Relaxed structures: Fddd TiSi2(001) on Pm-3m MgAg(111)

1 cell of TiSi2(001) on 1 of MgAg(111), with [1-10] along [10-1]; the film is strained by −2.2% and −2.7% in the plane and +1.3% along its normal. The learned potential PET-MAD placed the film on the substrate, for up to three pairs of terminations. DFT then relaxed up to 6 Å on each side of the interface, with the rest of the substrate held and the rest of the film rigid, and the same atoms of each slab alone.

The interface (7 Ag, 7 Mg, 12 Si and 6 Ti atoms), relaxed in r2SCAN+rVV10:
32
Lattice="4.6468 0 0 -2.3234 4.0243 0 0 0 38.4" pbc="T T F"
Mg 0.002 2.686 6.841
Ag 2.328 1.342 7.806
Mg 0.001 0 8.633
Ag -0.001 2.684 9.632
Mg 2.324 1.341 10.584
Ag 4.645 0 11.497
Mg 0 2.683 12.44
Ag 2.323 1.341 13.388
Mg -2.316 4.023 14.379
Ag 0.009 2.677 15.252
Mg 2.317 1.35 16.168
Ag 4.608 0.039 17.346
Mg -0.08 2.737 18.129
Ag 2.176 1.459 18.824
Ti -1.483 3.562 20.779
Si 0.833 2.275 20.873
Si 3.179 0.809 20.974
Si 2.046 0.172 23.021
Ti -0.291 1.537 23.045
Si 1.997 2.887 23.001
Si 4.383 0.169 25.174
Ti 2.022 1.539 25.166
Si -0.338 2.902 25.181
Si 0.823 0.881 27.309
Si 3.225 2.188 27.31
Ti 0.864 3.546 27.317
Ti -1.464 3.547 29.447
Si 3.161 0.895 29.454
Si 0.88 2.174 29.453
Si 2.077 0.21 31.568
Ti -0.301 1.532 31.646
Si 1.963 2.851 31.561

The slab of Pm-3m MgAg(111) alone (7 Ag and 7 Mg atoms), relaxed in r2SCAN+rVV10:
14
Lattice="4.6468 0 0 -2.3234 4.0243 0 0 0 25.6" pbc="T T F"
Mg 0.002 2.686 6.831
Ag 2.328 1.342 7.796
Mg 0.001 0 8.623
Ag -0.001 2.684 9.622
Mg 2.324 1.341 10.574
Ag 4.645 0 11.487
Mg 0 2.683 12.43
Ag 2.323 1.341 13.378
Mg -2.32 4.022 14.391
Ag 0.011 2.676 15.261
Mg 2.324 1.341 16.14
Ag 4.622 0.014 17.349
Mg -0.006 2.686 18.129
Ag 2.32 1.344 18.782

The strained slab of Fddd TiSi2(001) alone (12 Si and 6 Ti atoms), relaxed in r2SCAN+rVV10:
18
Lattice="4.6468 0 0 -2.3234 4.0243 0 0 0 24" pbc="T T F"
Si 3.162 0.853 6.631
Si 0.899 2.188 6.631
Ti -1.454 3.533 6.585
Si 2.074 0.155 8.778
Ti -0.292 1.521 8.78
Si 1.989 2.887 8.778
Si 4.395 0.157 10.928
Ti 2.032 1.521 10.923
Si -0.331 2.884 10.929
Si 0.831 0.867 13.058
Si 3.233 2.174 13.059
Ti 0.872 3.532 13.066
Si 3.17 0.881 15.203
Si 0.889 2.159 15.202
Ti -1.455 3.532 15.197
Si 2.086 0.196 17.318
Si 1.972 2.837 17.31
Ti -0.293 1.518 17.396

The interface (7 Ag, 7 Mg, 12 Si and 6 Ti atoms), relaxed in r2SCAN+rVV10:
32
Lattice="4.6468 0 0 -2.3234 4.0243 0 0 0 38.4" pbc="T T F"
Ag 2.327 1.344 6.876
Mg 0.003 0.003 7.559
Ag 0.001 2.687 8.321
Mg 2.325 1.343 9.508
Ag 0.001 0.001 10.404
Mg 0.002 2.683 11.28
Ag 2.323 1.341 12.265
Mg 0 0 13.213
Ag -0.006 2.726 14.176
Mg 2.308 1.384 15.163
Ag -0.018 0.041 15.943
Mg -0.021 2.738 17.05
Ag 2.275 1.343 18.114
Mg 2.308 4.02 18.616
Ti 0.063 3.773 20.721
Si 2.428 2.398 20.76
Si 0.002 1.125 20.948
Si -1.133 3.169 22.941
Si 3.572 0.411 22.98
Ti 1.236 1.802 22.979
Si 1.258 0.434 25.109
Ti 3.547 1.804 25.106
Si 1.185 3.163 25.122
Si 2.347 1.147 27.247
Si 0.103 2.454 27.248
Ti 2.388 3.812 27.255
Si 0.039 1.161 29.392
Si 2.405 2.44 29.391
Ti 0.061 3.813 29.385
Si 3.602 0.476 31.506
Si -1.159 3.117 31.499
Ti 1.223 1.798 31.585

The slab of Pm-3m MgAg(111) alone (7 Ag and 7 Mg atoms), relaxed in r2SCAN+rVV10:
14
Lattice="4.6468 0 0 -2.3234 4.0243 0 0 0 25.6" pbc="T T F"
Ag 2.327 1.344 6.825
Mg 0.003 0.003 7.508
Ag 0.001 2.687 8.27
Mg 2.325 1.343 9.457
Ag 0.001 0.001 10.353
Mg 0.002 2.683 11.229
Ag 2.323 1.341 12.213
Mg 0 0 13.162
Ag -0.02 2.694 14.164
Mg 2.314 1.346 15.064
Ag -2.322 4.022 15.959
Mg -0.009 2.686 17.041
Ag 2.313 1.345 17.846
Mg -2.314 4.017 18.759
